Crystal record: Ca2Sc2CAs2 (P-6m2)

Ca2Sc2CAs2 was derived from Sr2Sc2CAs2 (P-6m2; itself a randomly generated crystal) by replacing Sr by Ca.

How was it computed?
PBEsol: plane-wave DFT (VASP), gave the structure
SevenNet-l3i5: machine-learned potential, relaxed for itself

Computing times, on virtual CPUs of a shared server
Method | k-points | One run
PBEsol (VASP) | 10×10×3 | 72 s on 2 CPUs
r2SCAN (VASP) | 10×10×3 | 5.5 min on 1 CPU
SevenNet-l3i5 | n/a | under 1 s on 1 CPU
One run is the wall time to compute the 7-atom cell from scratch, at fixed geometry with those k-points, plus any analysis of its bands, orbitals and charges, which differs between methods.

The formation energy's elemental references include diamond-cubic C.

Where are the atoms?
The crystal is hexagonal (P-6m2). Its primitive cell in POSCAR format:
Ca2Sc2CAs2
1.0
3.9601 0 0
-1.9801 3.4296 0
0 0 11.6846
C Sc As Ca
1 2 2 2
Direct
0.6667 0.3333 0
0.6667 0.3333 0.5
0.3333 0.6667 0
0.3333 0.6667 0.636
0.3333 0.6667 0.364
0.6667 0.3333 0.2164
0.6667 0.3333 0.7836

What does the calculation predict?
Property | PBEsol | SevenNet-l3i5
Formation energy (eV/atom) | −0.574 | −0.654
Volume per atom (Å³) | 22.67 | 23.05
Bulk modulus (GPa) | n/a | 73

It has no band gap in PBEsol.

What is known of its stability?
At 0 K, SevenNet-l3i5 finds no imaginary vibration in a supercell of 28 atoms.